Relaxed structures from a DFT study of an adatom of Pt on free-standing monolayer phosphorene

They can include metastable forms and reference structures, such as a clean host or a free molecule. Learned potentials proposed many of the starting structures, and made any amorphous part.

A slab (P144Pt, charge +2), relaxed in r2SCAN+rVV10:
145
Lattice="19.7268 0 0 0 27.5215 0 0 0 18" pbc="T T F"
P 0 27.12 7.348
P 0 22.415 7.373
P 1.647 25.643 7.448
P 18.081 25.643 7.449
P 1.65 2.731 7.483
P 4.933 2.732 7.47
P 8.219 2.722 7.479
P 11.508 2.722 7.479
P 14.795 2.732 7.47
P 18.077 2.731 7.483
P 0 4.191 7.496
P 3.292 4.202 7.489
P 6.58 4.194 7.489
P 9.864 4.187 7.49
P 13.147 4.194 7.489
P 16.436 4.202 7.49
P 1.645 7.295 7.499
P 4.933 7.296 7.498
P 8.221 7.295 7.496
P 11.506 7.295 7.496
P 14.794 7.296 7.498
P 18.082 7.295 7.499
P 0 8.76 7.487
P 3.289 8.761 7.489
P 6.578 8.761 7.488
P 9.864 8.762 7.491
P 13.15 8.762 7.488
P 16.438 8.76 7.489
P 1.645 11.884 7.474
P 4.933 11.883 7.476
P 8.221 11.883 7.477
P 11.506 11.883 7.477
P 14.794 11.883 7.476
P 18.082 11.884 7.474
P 0 13.349 7.476
P 3.29 13.35 7.478
P 6.577 13.35 7.481
P 9.864 13.351 7.481
P 13.15 13.35 7.481
P 16.438 13.35 7.478
P 1.648 16.468 7.491
P 4.939 16.469 7.499
P 8.222 16.474 7.505
P 11.505 16.474 7.505
P 14.788 16.469 7.5
P 18.079 16.468 7.491
P 0 17.929 7.499
P 3.295 17.931 7.507
P 6.578 17.94 7.515
P 9.864 17.941 7.518
P 13.149 17.94 7.515
P 16.433 17.931 7.507
P 1.677 20.99 7.468
P 4.939 21.043 7.512
P 14.788 21.043 7.512
P 18.05 20.99 7.468
P 8.221 21.051 7.52
P 11.506 21.051 7.52
P 3.286 22.501 7.488
P 6.577 22.515 7.506
P 9.864 22.517 7.508
P 13.151 22.515 7.506
P 16.441 22.501 7.488
P 4.933 25.644 7.462
P 8.22 25.642 7.476
P 11.508 25.642 7.476
P 14.794 25.644 7.462
P 3.289 27.11 7.466
P 6.578 27.111 7.465
P 9.864 27.109 7.47
P 13.149 27.111 7.465
P 16.439 27.11 7.466
P 0 0.447 9.444
P 0 23.233 9.47
P 1.544 24.788 9.54
P 18.184 24.788 9.541
P 3.298 0.408 9.559
P 6.573 0.419 9.556
P 9.864 0.415 9.562
P 13.155 0.419 9.557
P 16.429 0.408 9.559
P 1.661 1.885 9.572
P 4.931 1.887 9.558
P 8.22 1.881 9.566
P 11.508 1.881 9.566
P 14.796 1.886 9.558
P 18.066 1.885 9.572
P 0 5.008 9.589
P 3.291 5.012 9.587
P 6.577 5.005 9.587
P 9.864 5.005 9.586
P 13.15 5.005 9.587
P 16.436 5.012 9.587
P 1.645 6.476 9.592
P 4.937 6.477 9.591
P 8.221 6.472 9.59
P 11.506 6.472 9.59
P 14.791 6.477 9.592
P 18.083 6.476 9.592
P 0 9.598 9.576
P 3.288 9.597 9.578
P 6.576 9.596 9.579
P 9.864 9.596 9.581
P 13.151 9.596 9.579
P 16.439 9.597 9.578
P 1.644 11.063 9.568
P 4.933 11.062 9.57
P 8.219 11.062 9.571
P 11.508 11.062 9.571
P 14.795 11.062 9.57
P 18.083 11.063 9.568
P 0 14.166 9.571
P 3.288 14.166 9.574
P 6.577 14.163 9.578
P 9.864 14.165 9.578
P 13.15 14.163 9.578
P 16.439 14.166 9.574
P 1.644 15.631 9.582
P 4.934 15.63 9.588
P 8.22 15.63 9.592
P 11.507 15.63 9.592
P 14.793 15.63 9.588
P 18.083 15.631 9.582
P 0 18.75 9.591
P 3.291 18.751 9.601
P 6.577 18.758 9.61
P 9.864 18.761 9.613
P 13.15 18.758 9.61
P 16.436 18.751 9.601
P 1.645 20.214 9.578
P 4.931 20.223 9.606
P 8.219 20.228 9.614
P 11.508 20.227 9.614
P 14.796 20.223 9.606
P 18.082 20.214 9.578
P 3.28 23.365 9.578
P 6.569 23.367 9.59
P 9.864 23.367 9.592
P 13.158 23.367 9.59
P 16.448 23.365 9.579
P 4.92 24.829 9.556
P 8.216 24.831 9.574
P 11.511 24.832 9.574
P 14.807 24.829 9.556
Pt 0.001 26.129 10.652

A slab (P144Pt, charge +2, net moment 2 μB), relaxed in r2SCAN+rVV10:
145
Lattice="19.7268 0 0 0 27.5215 0 0 0 18" pbc="T T F"
P -0.001 27.122 7.346
P -0.001 22.409 7.401
P 18.076 25.648 7.438
P 1.651 25.651 7.435
P 1.648 2.732 7.513
P 4.931 2.728 7.5
P 8.218 2.726 7.503
P 11.509 2.726 7.503
P 14.798 2.726 7.502
P 18.08 2.731 7.514
P 0 4.191 7.538
P 3.291 4.202 7.528
P 6.576 4.194 7.52
P 9.864 4.187 7.519
P 13.152 4.193 7.52
P 16.437 4.202 7.528
P 4.932 7.297 7.549
P 8.218 7.302 7.545
P 11.509 7.302 7.545
P 14.796 7.297 7.549
P 1.646 11.882 7.544
P 18.081 11.882 7.544
P 0 13.345 7.545
P 3.291 13.349 7.548
P 16.436 13.349 7.548
P 1.648 16.464 7.543
P 18.079 16.463 7.543
P 0 17.923 7.55
P 1.676 20.991 7.501
P 4.936 21.04 7.531
P 14.79 21.039 7.529
P 18.051 20.989 7.501
P 8.218 21.052 7.534
P 11.507 21.053 7.534
P 3.282 22.504 7.506
P 6.573 22.516 7.52
P 9.863 22.514 7.521
P 13.153 22.515 7.52
P 16.444 22.503 7.504
P 4.936 25.644 7.467
P 8.22 25.645 7.488
P 11.508 25.645 7.489
P 14.792 25.642 7.469
P 3.295 27.118 7.468
P 6.58 27.116 7.478
P 9.864 27.107 7.486
P 13.148 27.114 7.478
P 16.433 27.117 7.469
P 1.646 7.298 7.557
P 18.082 7.297 7.557
P 0 8.76 7.551
P 3.288 8.766 7.551
P 6.574 8.767 7.551
P 9.864 8.763 7.552
P 13.153 8.767 7.551
P 16.439 8.766 7.551
P 4.934 11.878 7.551
P 8.219 11.883 7.558
P 11.507 11.883 7.558
P 14.794 11.878 7.551
P 6.576 13.348 7.555
P 9.863 13.344 7.56
P 13.151 13.348 7.556
P 4.936 16.458 7.552
P 8.219 16.467 7.557
P 11.507 16.467 7.557
P 14.79 16.458 7.552
P 3.294 17.928 7.552
P 6.575 17.933 7.551
P 9.863 17.928 7.552
P 13.151 17.931 7.55
P 16.432 17.928 7.551
P 0.001 0.437 9.442
P 0 23.255 9.499
P 1.555 24.8 9.523
P 18.17 24.798 9.528
P 3.302 0.394 9.569
P 6.575 0.411 9.574
P 9.864 0.416 9.579
P 13.153 0.41 9.574
P 16.426 0.392 9.569
P 1.661 1.868 9.6
P 4.931 1.878 9.583
P 8.218 1.877 9.586
P 11.51 1.876 9.587
P 14.797 1.877 9.584
P 18.067 1.867 9.6
P 0 5.002 9.633
P 3.292 5 9.628
P 6.576 4.994 9.622
P 9.864 4.998 9.619
P 13.152 4.995 9.622
P 16.436 4.999 9.628
P 1.646 6.467 9.644
P 4.936 6.469 9.639
P 8.219 6.46 9.632
P 11.508 6.46 9.632
P 14.792 6.468 9.639
P 18.081 6.467 9.645
P 0 9.594 9.642
P 3.288 9.59 9.644
P 6.573 9.587 9.645
P 9.863 9.589 9.645
P 13.154 9.587 9.645
P 16.44 9.589 9.644
P 1.645 11.058 9.636
P 4.932 11.059 9.644
P 8.219 11.051 9.649
P 11.508 11.051 9.649
P 14.796 11.059 9.645
P 18.082 11.058 9.637
P 0 14.174 9.635
P 3.288 14.17 9.64
P 6.575 14.17 9.649
P 13.152 14.171 9.649
P 16.438 14.17 9.64
P 1.644 15.637 9.638
P 4.932 15.64 9.646
P 8.217 15.639 9.649
P 11.509 15.638 9.649
P 14.795 15.64 9.646
P 18.082 15.637 9.638
P 0 18.759 9.637
P 3.294 18.757 9.641
P 6.575 18.767 9.64
P 9.863 18.773 9.639
P 13.152 18.768 9.639
P 16.433 18.756 9.64
P 1.646 20.219 9.613
P 4.93 20.236 9.63
P 8.218 20.235 9.631
P 11.508 20.234 9.631
P 14.796 20.236 9.629
P 18.08 20.219 9.613
P 3.281 23.375 9.594
P 6.567 23.368 9.601
P 9.863 23.369 9.602
P 13.159 23.367 9.601
P 16.444 23.371 9.592
P 4.925 24.84 9.565
P 8.216 24.831 9.587
P 11.511 24.829 9.587
P 14.802 24.838 9.567
P 9.863 14.178 9.651
Pt 0.001 26.114 10.654

A slab (P144Pt, charge +2), relaxed in r2SCAN+rVV10:
145
Lattice="19.7268 0 0 0 27.5215 0 0 0 18" pbc="T T F"
P 0 22.412 7.36
P 1.645 25.645 7.446
P 18.082 25.645 7.444
P 0 27.124 7.351
P 1.65 2.732 7.493
P 4.931 2.733 7.476
P 8.218 2.724 7.481
P 11.508 2.724 7.48
P 14.796 2.733 7.475
P 18.077 2.732 7.493
P 0 4.192 7.51
P 3.291 4.204 7.501
P 6.579 4.196 7.497
P 9.863 4.188 7.496
P 13.148 4.195 7.496
P 16.436 4.204 7.5
P 1.644 7.295 7.518
P 4.933 7.296 7.515
P 8.22 7.296 7.511
P 11.506 7.296 7.51
P 14.794 7.296 7.514
P 18.083 7.295 7.518
P 0 8.76 7.509
P 3.288 8.76 7.51
P 6.577 8.761 7.507
P 9.863 8.762 7.507
P 13.15 8.761 7.505
P 16.439 8.76 7.509
P 1.645 11.879 7.495
P 4.933 11.879 7.496
P 8.22 11.879 7.495
P 11.506 11.879 7.494
P 14.794 11.879 7.494
P 18.082 11.879 7.494
P 0 13.344 7.493
P 3.289 13.345 7.494
P 6.577 13.345 7.496
P 9.863 13.346 7.494
P 13.15 13.345 7.494
P 16.438 13.345 7.493
P 1.648 16.46 7.495
P 4.938 16.461 7.502
P 8.221 16.466 7.505
P 11.505 16.466 7.504
P 14.789 16.461 7.5
P 18.079 16.46 7.494
P 0 17.922 7.495
P 3.294 17.924 7.503
P 6.578 17.932 7.508
P 9.863 17.933 7.51
P 13.149 17.932 7.507
P 16.433 17.924 7.501
P 1.677 20.986 7.456
P 4.938 21.04 7.498
P 8.22 21.049 7.503
P 11.506 21.049 7.502
P 14.788 21.04 7.495
P 18.05 20.987 7.455
P 3.285 22.499 7.475
P 6.576 22.513 7.49
P 9.863 22.515 7.489
P 13.151 22.513 7.488
P 16.442 22.499 7.473
P 4.931 25.646 7.454
P 8.218 25.644 7.463
P 11.508 25.644 7.462
P 14.796 25.646 7.452
P 3.286 27.112 7.467
P 6.576 27.113 7.458
P 9.863 27.11 7.461
P 13.15 27.113 7.457
P 16.441 27.112 7.466
P 0 0.444 9.449
P 0 23.227 9.457
P 1.543 24.783 9.535
P 4.92 24.824 9.546
P 14.807 24.824 9.544
P 18.183 24.782 9.533
P 3.298 0.405 9.562
P 6.573 0.414 9.552
P 9.863 0.41 9.555
P 13.154 0.414 9.551
P 16.429 0.404 9.561
P 1.661 1.882 9.58
P 4.931 1.882 9.561
P 8.22 1.876 9.565
P 11.507 1.876 9.565
P 14.795 1.882 9.56
P 18.066 1.881 9.58
P 0 5.005 9.605
P 3.292 5.008 9.6
P 6.577 5.001 9.598
P 9.864 5 9.594
P 13.15 5.001 9.597
P 16.435 5.008 9.6
P 1.645 6.472 9.61
P 4.937 6.473 9.607
P 8.221 6.468 9.602
P 11.506 6.468 9.602
P 14.79 6.473 9.606
P 18.082 6.472 9.61
P 0 9.596 9.599
P 3.288 9.595 9.6
P 6.576 9.594 9.598
P 9.864 9.594 9.598
P 13.151 9.594 9.597
P 16.438 9.595 9.599
P 1.644 11.061 9.59
P 4.933 11.06 9.591
P 8.22 11.06 9.59
P 11.507 11.06 9.589
P 14.794 11.061 9.589
P 18.082 11.061 9.589
P 0 14.169 9.585
P 3.288 14.168 9.588
P 6.577 14.166 9.59
P 9.864 14.167 9.588
P 13.15 14.166 9.588
P 16.438 14.168 9.586
P 1.644 15.634 9.589
P 4.934 15.632 9.594
P 8.22 15.633 9.596
P 11.507 15.633 9.595
P 14.793 15.632 9.592
P 18.082 15.634 9.588
P 0 18.751 9.585
P 3.292 18.752 9.594
P 6.578 18.759 9.6
P 9.864 18.762 9.601
P 13.149 18.759 9.598
P 16.435 18.752 9.592
P 1.645 20.215 9.568
P 4.932 20.224 9.593
P 8.22 20.228 9.598
P 11.508 20.229 9.596
P 14.795 20.224 9.591
P 18.081 20.215 9.567
P 3.28 23.36 9.566
P 6.569 23.363 9.574
P 9.863 23.364 9.573
P 13.157 23.363 9.572
P 16.446 23.359 9.564
P 8.216 24.828 9.559
P 11.511 24.828 9.558
Pt 19.724 26.121 10.649

A slab (P144Pt, charge +2), relaxed in r2SCAN+rVV10:
145
Lattice="19.7268 0 0 0 27.5215 0 0 0 18" pbc="T T F"
P 0.001 13.33 7.346
P 3.289 13.331 7.348
P 9.864 13.336 7.35
P 13.15 13.334 7.348
P 16.439 13.332 7.345
P 1.65 16.454 7.324
P 4.944 16.455 7.331
P 8.229 16.464 7.335
P 11.511 16.466 7.337
P 14.791 16.46 7.332
P 18.08 16.455 7.324
P 0.002 17.921 7.326
P 3.298 17.92 7.331
P 6.584 17.928 7.339
P 9.87 17.936 7.344
P 13.153 17.935 7.345
P 16.437 17.927 7.334
P 18.02 25.588 7.293
P 0 8.738 7.449
P 6.578 8.739 7.444
P 9.859 8.733 7.444
P 13.137 8.749 7.431
P 16.435 8.74 7.439
P 1.645 11.863 7.373
P 4.934 11.866 7.374
P 8.222 11.868 7.371
P 11.505 11.868 7.37
P 14.793 11.865 7.368
P 18.083 11.863 7.37
P 6.578 13.333 7.351
P 1.69 21.014 7.361
P 4.963 21.068 7.406
P 8.23 21.104 7.433
P 11.512 21.113 7.442
P 14.778 21.084 7.425
P 18.064 21.052 7.39
P 0.034 22.475 7.397
P 1.645 7.273 7.515
P 4.935 7.273 7.496
P 8.216 7.268 7.498
P 11.503 7.27 7.489
P 14.781 7.282 7.48
P 18.079 7.273 7.504
P 3.289 8.737 7.451
P 3.305 22.518 7.477
P 16.43 22.538 7.503
P 6.58 22.561 7.497
P 9.867 22.572 7.508
P 13.157 22.576 7.503
P 9.858 4.124 7.647
P 13.154 4.13 7.643
P 0.011 4.211 7.647
P 16.419 4.175 7.622
P 11.492 25.676 7.632
P 14.816 25.736 7.648
P 1.616 2.71 7.744
P 4.916 2.668 7.739
P 8.213 2.664 7.716
P 11.509 2.671 7.704
P 14.806 2.672 7.69
P 6.567 4.121 7.659
P 3.291 4.151 7.654
P 1.64 25.632 7.688
P 4.862 25.722 7.732
P 8.188 25.683 7.665
P 9.843 27.14 7.699
P 13.136 27.15 7.681
P 16.487 27.16 7.666
P 18.104 2.744 7.756
P 6.54 27.144 7.751
P 3.207 27.172 7.835
P 19.632 26.954 7.979
P 0.001 14.176 9.43
P 3.29 14.177 9.432
P 6.581 14.177 9.437
P 9.866 14.176 9.437
P 13.153 14.175 9.434
P 16.44 14.174 9.43
P 1.645 15.641 9.419
P 4.936 15.639 9.425
P 8.224 15.64 9.428
P 11.51 15.64 9.429
P 14.797 15.64 9.425
P 18.084 15.64 9.419
P 0.005 18.712 9.429
P 3.3 18.713 9.436
P 6.586 18.72 9.446
P 16.44 18.719 9.438
P 1.652 20.173 9.441
P 18.128 24.638 9.351
P 3.29 9.623 9.518
P 6.578 9.622 9.513
P 9.863 9.618 9.512
P 13.146 9.62 9.504
P 16.434 9.619 9.509
P 19.724 9.622 9.516
P 1.644 11.084 9.484
P 4.934 11.085 9.484
P 8.222 11.083 9.481
P 11.504 11.085 9.48
P 14.791 11.083 9.478
P 18.079 11.084 9.481
P 9.87 18.733 9.45
P 13.152 18.724 9.454
P 4.941 20.179 9.473
P 8.223 20.189 9.491
P 11.514 20.194 9.497
P 14.798 20.186 9.485
P 18.089 20.179 9.458
P 0.016 23.17 9.513
P 4.94 6.54 9.622
P 8.219 6.523 9.622
P 11.505 6.523 9.613
P 14.774 6.556 9.604
P 18.062 6.55 9.635
P 3.296 23.198 9.617
P 6.573 23.28 9.63
P 9.865 23.304 9.636
P 13.158 23.322 9.628
P 16.411 23.272 9.637
P 3.294 5.087 9.706
P 6.573 5.064 9.703
P 9.862 5.061 9.694
P 13.152 5.066 9.691
P 16.41 5.094 9.68
P 19.723 5.1 9.708
P 1.653 6.555 9.65
P 1.629 24.667 9.705
P 4.899 24.706 9.745
P 8.207 24.756 9.714
P 11.504 24.778 9.693
P 14.803 24.792 9.692
P 6.572 0.417 9.848
P 9.869 0.408 9.808
P 13.162 0.397 9.782
P 16.629 0.463 9.814
P 14.825 1.833 9.783
P 8.226 1.881 9.824
P 11.52 1.875 9.809
P 3.217 0.503 9.939
P 4.935 1.894 9.857
P 1.755 2.165 9.922
P 17.933 2.275 9.933
Pt 18.979 26.643 10.162
P 19.695 1.182 10.707

A slab (P144Pt, charge +1, net moment 1 μB), relaxed in r2SCAN+rVV10:
145
Lattice="19.7268 0 0 0 27.5215 0 0 0 18" pbc="T T F"
P 6.577 8.763 7.45
P 9.863 8.762 7.449
P 13.15 8.763 7.45
P 1.644 11.879 7.444
P 4.932 11.879 7.443
P 8.22 11.879 7.441
P 11.507 11.879 7.441
P 14.795 11.879 7.443
P 18.082 11.879 7.444
P 0 13.346 7.443
P 3.288 13.347 7.443
P 6.576 13.347 7.442
P 9.863 13.348 7.441
P 13.15 13.347 7.443
P 16.438 13.347 7.443
P 1.648 16.461 7.444
P 4.938 16.461 7.449
P 14.789 16.461 7.45
P 18.079 16.461 7.444
P 0 17.925 7.444
P 1.679 20.999 7.426
P 18.048 20.999 7.427
P 0 22.428 7.351
P 0 27.124 7.368
P 1.652 2.721 7.477
P 4.931 2.72 7.46
P 8.219 2.712 7.463
P 11.508 2.712 7.463
P 14.796 2.72 7.46
P 18.075 2.721 7.477
P 0 4.182 7.475
P 3.293 4.195 7.462
P 6.578 4.184 7.462
P 9.863 4.178 7.46
P 13.148 4.183 7.462
P 16.434 4.195 7.462
P 1.644 7.295 7.463
P 4.933 7.295 7.458
P 8.22 7.295 7.454
P 11.507 7.295 7.454
P 14.794 7.295 7.459
P 18.083 7.295 7.463
P 0 8.762 7.455
P 3.288 8.762 7.454
P 16.439 8.762 7.454
P 8.221 16.468 7.451
P 11.506 16.468 7.451
P 3.294 17.927 7.451
P 6.577 17.935 7.457
P 9.863 17.937 7.459
P 13.15 17.935 7.457
P 16.433 17.927 7.452
P 4.937 21.054 7.469
P 8.22 21.062 7.475
P 11.507 21.062 7.476
P 14.789 21.054 7.47
P 3.284 22.516 7.469
P 6.576 22.527 7.481
P 9.863 22.529 7.48
P 13.151 22.527 7.481
P 16.442 22.515 7.469
P 1.642 25.642 7.468
P 4.928 25.644 7.474
P 8.218 25.644 7.475
P 11.509 25.644 7.475
P 14.799 25.644 7.474
P 18.085 25.642 7.469
P 3.283 27.109 7.487
P 6.574 27.112 7.471
P 9.863 27.11 7.472
P 13.153 27.112 7.471
P 16.444 27.108 7.488
P 0 0.46 9.464
P 9.863 5.008 9.55
P 8.221 6.476 9.547
P 11.506 6.476 9.548
P 0 9.594 9.542
P 3.289 9.593 9.542
P 6.577 9.592 9.539
P 9.863 9.592 9.539
P 13.15 9.592 9.539
P 16.438 9.593 9.542
P 1.645 11.061 9.537
P 4.933 11.06 9.536
P 8.22 11.06 9.534
P 11.506 11.06 9.534
P 14.794 11.06 9.536
P 18.082 11.061 9.538
P 0 14.169 9.534
P 3.288 14.169 9.534
P 6.578 14.166 9.535
P 9.863 14.168 9.534
P 13.149 14.166 9.535
P 16.438 14.169 9.535
P 1.644 15.636 9.536
P 4.934 15.634 9.538
P 8.22 15.635 9.539
P 11.507 15.635 9.54
P 14.792 15.634 9.539
P 18.082 15.636 9.536
P 0 18.744 9.536
P 3.291 18.744 9.544
P 16.436 18.744 9.545
P 1.645 20.209 9.53
P 18.081 20.209 9.53
P 0 23.207 9.453
P 3.295 0.418 9.575
P 6.573 0.424 9.558
P 9.863 0.42 9.559
P 13.154 0.424 9.558
P 16.432 0.418 9.575
P 1.661 1.902 9.57
P 4.931 1.894 9.552
P 8.22 1.889 9.555
P 11.507 1.889 9.555
P 14.795 1.894 9.553
P 18.066 1.902 9.57
P 0 5.012 9.56
P 3.292 5.014 9.553
P 6.577 5.009 9.553
P 13.149 5.009 9.553
P 16.435 5.014 9.553
P 1.645 6.48 9.556
P 4.937 6.481 9.553
P 14.79 6.481 9.553
P 18.081 6.48 9.556
P 6.577 18.752 9.551
P 9.863 18.755 9.553
P 13.15 18.752 9.551
P 4.931 20.218 9.555
P 8.219 20.222 9.56
P 11.507 20.222 9.561
P 14.795 20.217 9.556
P 3.28 23.349 9.567
P 16.447 23.349 9.567
P 6.57 23.354 9.572
P 9.863 23.355 9.57
P 13.157 23.354 9.572
P 1.537 24.77 9.556
P 4.92 24.818 9.561
P 8.216 24.822 9.567
P 11.511 24.822 9.568
P 14.807 24.817 9.562
P 18.191 24.77 9.557
Pt 0.002 26.13 10.649

A slab (P144Pt, charge +1, net moment 1 μB), relaxed in r2SCAN+rVV10:
145
Lattice="19.7268 0 0 0 27.5215 0 0 0 18" pbc="T T F"
P 18.02 25.573 7.295
P 13.138 8.761 7.448
P 1.646 11.873 7.422
P 4.934 11.877 7.421
P 8.222 11.878 7.415
P 11.506 11.878 7.411
P 14.795 11.876 7.411
P 18.084 11.873 7.418
P 0.002 13.342 7.411
P 3.289 13.343 7.413
P 6.578 13.345 7.411
P 9.864 13.349 7.406
P 13.152 13.346 7.405
P 16.441 13.344 7.407
P 1.652 16.457 7.413
P 4.945 16.458 7.419
P 8.23 16.467 7.42
P 11.51 16.47 7.419
P 14.792 16.464 7.416
P 18.081 16.458 7.411
P 0.003 17.924 7.424
P 3.3 17.923 7.429
P 6.585 17.932 7.433
P 9.869 17.94 7.434
P 13.153 17.938 7.435
P 16.438 17.93 7.427
P 1.692 20.995 7.439
P 1.645 7.279 7.532
P 4.936 7.282 7.508
P 8.217 7.275 7.506
P 11.505 7.277 7.495
P 14.782 7.291 7.487
P 18.081 7.28 7.519
P 0.001 8.747 7.475
P 3.289 8.747 7.477
P 9.86 8.742 7.461
P 6.579 8.75 7.464
P 16.438 8.75 7.462
P 4.962 21.05 7.487
P 18.065 21.034 7.464
P 8.229 21.087 7.508
P 11.511 21.095 7.513
P 14.779 21.064 7.496
P 0.036 22.455 7.452
P 3.306 22.503 7.536
P 6.566 4.129 7.65
P 9.86 4.132 7.633
P 13.158 4.135 7.633
P 0.013 4.22 7.649
P 16.421 4.18 7.62
P 6.578 22.546 7.552
P 16.43 22.519 7.554
P 9.866 22.558 7.56
P 13.157 22.559 7.552
P 11.494 25.664 7.637
P 1.616 2.714 7.735
P 4.916 2.674 7.724
P 8.213 2.669 7.696
P 11.511 2.675 7.685
P 14.809 2.674 7.679
P 3.291 4.16 7.652
P 1.644 25.62 7.691
P 4.865 25.711 7.735
P 8.19 25.669 7.669
P 14.818 25.727 7.653
P 6.543 27.136 7.738
P 9.845 27.13 7.687
P 13.136 27.143 7.671
P 16.491 27.153 7.662
P 18.108 2.747 7.751
P 3.21 27.165 7.824
P 19.635 26.945 7.968
P 18.125 24.646 9.36
P 3.292 9.616 9.549
P 6.58 9.614 9.539
P 9.865 9.611 9.535
P 13.146 9.613 9.527
P 16.434 9.612 9.537
P 19.725 9.615 9.548
P 1.645 11.079 9.525
P 4.936 11.08 9.522
P 8.224 11.077 9.515
P 11.505 11.079 9.511
P 14.791 11.078 9.511
P 18.079 11.079 9.52
P 0.001 14.166 9.502
P 3.291 14.167 9.504
P 6.583 14.166 9.504
P 9.868 14.166 9.5
P 13.152 14.165 9.498
P 16.44 14.165 9.498
P 1.646 15.633 9.503
P 4.938 15.631 9.507
P 8.226 15.633 9.506
P 11.51 15.632 9.504
P 14.796 15.632 9.502
P 18.083 15.633 9.499
P 0.005 18.714 9.524
P 3.301 18.714 9.532
P 6.588 18.721 9.538
P 9.87 18.735 9.538
P 13.15 18.725 9.541
P 16.44 18.722 9.529
P 1.653 20.177 9.527
P 18.089 20.184 9.54
P 4.943 6.537 9.626
P 8.222 6.519 9.624
P 11.506 6.518 9.613
P 18.061 6.548 9.643
P 14.774 6.553 9.605
P 4.943 20.184 9.56
P 8.224 20.195 9.573
P 11.514 20.2 9.576
P 14.796 20.19 9.564
P 0.016 23.188 9.554
P 3.298 5.082 9.707
P 6.575 5.059 9.696
P 9.864 5.054 9.682
P 13.154 5.06 9.682
P 16.409 5.089 9.68
P 19.723 5.096 9.711
P 1.656 6.552 9.661
P 3.296 23.217 9.665
P 6.573 23.297 9.673
P 9.866 23.318 9.675
P 13.16 23.335 9.665
P 16.409 23.286 9.675
P 1.628 24.69 9.718
P 8.209 24.774 9.729
P 11.506 24.794 9.708
P 14.802 24.808 9.704
P 6.574 0.418 9.829
P 9.87 0.411 9.789
P 13.161 0.399 9.767
P 16.635 0.461 9.806
P 14.827 1.833 9.769
P 4.936 1.894 9.839
P 8.227 1.884 9.802
P 11.52 1.88 9.788
P 4.9 24.729 9.76
P 3.219 0.5 9.921
P 1.763 2.169 9.91
P 17.93 2.279 9.927
Pt 18.975 26.658 10.154
P 19.699 1.191 10.705

A slab (P144Pt), relaxed in r2SCAN+rVV10:
145
Lattice="19.7268 0 0 0 27.5215 0 0 0 18" pbc="T T F"
P 18.083 2.787 7.344
P 0.038 4.219 7.408
P 16.401 4.22 7.408
P 1.652 7.298 7.427
P 4.934 7.288 7.441
P 8.22 7.285 7.447
P 11.505 7.288 7.441
P 14.788 7.297 7.426
P 18.083 7.3 7.415
P 0.005 8.767 7.416
P 3.297 8.765 7.426
P 6.578 8.756 7.434
P 9.861 8.756 7.434
P 13.143 8.765 7.427
P 16.434 8.766 7.416
P 1.646 11.88 7.413
P 4.934 11.88 7.419
P 8.22 11.878 7.42
P 11.506 11.88 7.419
P 14.794 11.88 7.413
P 18.083 11.881 7.41
P 3.29 13.35 7.416
P 6.578 13.35 7.419
P 9.862 13.35 7.419
P 0.001 13.35 7.413
P 13.149 13.35 7.416
P 16.438 13.35 7.413
P 1.646 16.469 7.424
P 4.935 16.468 7.425
P 8.22 16.471 7.427
P 11.505 16.468 7.426
P 14.794 16.469 7.423
P 18.083 16.468 7.422
P 0 17.938 7.433
P 3.291 17.938 7.433
P 6.576 17.94 7.434
P 9.864 17.941 7.435
P 13.149 17.938 7.434
P 16.439 17.938 7.433
P 1.654 21.044 7.444
P 14.785 21.044 7.445
P 18.083 25.629 7.387
P 1.643 2.702 7.471
P 4.935 2.693 7.494
P 8.22 2.69 7.498
P 11.506 2.691 7.497
P 14.796 2.702 7.474
P 3.296 4.166 7.463
P 6.578 4.16 7.481
P 9.862 4.159 7.482
P 13.143 4.166 7.466
P 4.936 21.057 7.456
P 8.22 21.06 7.459
P 11.504 21.058 7.458
P 18.083 21.058 7.455
P 0.01 22.52 7.475
P 3.289 22.523 7.463
P 6.577 22.53 7.473
P 9.863 22.53 7.474
P 13.15 22.524 7.465
P 16.429 22.519 7.474
P 1.638 25.645 7.515
P 4.931 25.639 7.501
P 8.22 25.643 7.504
P 11.509 25.639 7.501
P 14.802 25.646 7.511
P 3.285 27.108 7.503
P 6.574 27.11 7.508
P 9.866 27.11 7.508
P 13.154 27.108 7.502
P 16.442 27.111 7.494
P 19.724 27.111 7.493
P 18.082 2.039 9.452
P 0.001 5.019 9.507
P 3.285 5.014 9.542
P 13.155 5.014 9.544
P 16.439 5.019 9.507
P 1.644 6.488 9.52
P 4.93 6.481 9.537
P 8.22 6.479 9.544
P 11.509 6.481 9.537
P 14.796 6.488 9.52
P 18.083 6.486 9.505
P 0 9.591 9.504
P 3.289 9.594 9.512
P 6.576 9.592 9.518
P 9.864 9.593 9.518
P 13.15 9.594 9.512
P 16.44 9.591 9.504
P 1.644 11.061 9.503
P 4.933 11.063 9.511
P 8.22 11.061 9.512
P 11.507 11.063 9.511
P 14.796 11.061 9.503
P 18.083 11.061 9.5
P 0.001 14.168 9.504
P 3.288 14.169 9.507
P 6.577 14.17 9.509
P 9.863 14.17 9.509
P 13.151 14.169 9.507
P 16.439 14.168 9.504
P 1.644 15.638 9.509
P 4.932 15.638 9.512
P 8.22 15.64 9.513
P 11.507 15.638 9.512
P 14.796 15.638 9.509
P 18.083 15.637 9.507
P 0.001 18.748 9.526
P 3.291 18.746 9.528
P 6.576 18.749 9.529
P 9.864 18.749 9.53
P 13.149 18.746 9.529
P 16.439 18.747 9.526
P 1.648 20.214 9.529
P 4.932 20.218 9.539
P 8.22 20.219 9.541
P 11.507 20.219 9.541
P 14.792 20.215 9.53
P 18.083 20.217 9.534
P 18.083 24.761 9.482
P 3.274 0.418 9.586
P 6.571 0.412 9.596
P 9.868 0.412 9.597
P 13.167 0.417 9.586
P 16.554 0.468 9.579
P 19.614 0.473 9.576
P 1.635 1.891 9.575
P 4.925 1.884 9.589
P 8.22 1.88 9.593
P 11.515 1.882 9.592
P 14.806 1.889 9.576
P 6.574 5.011 9.558
P 9.865 5.011 9.559
P 0.016 23.314 9.573
P 3.287 23.329 9.563
P 6.576 23.333 9.571
P 9.864 23.333 9.571
P 13.154 23.33 9.564
P 16.423 23.316 9.571
P 1.646 24.803 9.597
P 4.929 24.8 9.582
P 8.22 24.804 9.585
P 11.511 24.8 9.583
P 14.793 24.805 9.593
Pt 18.088 26.617 10.656
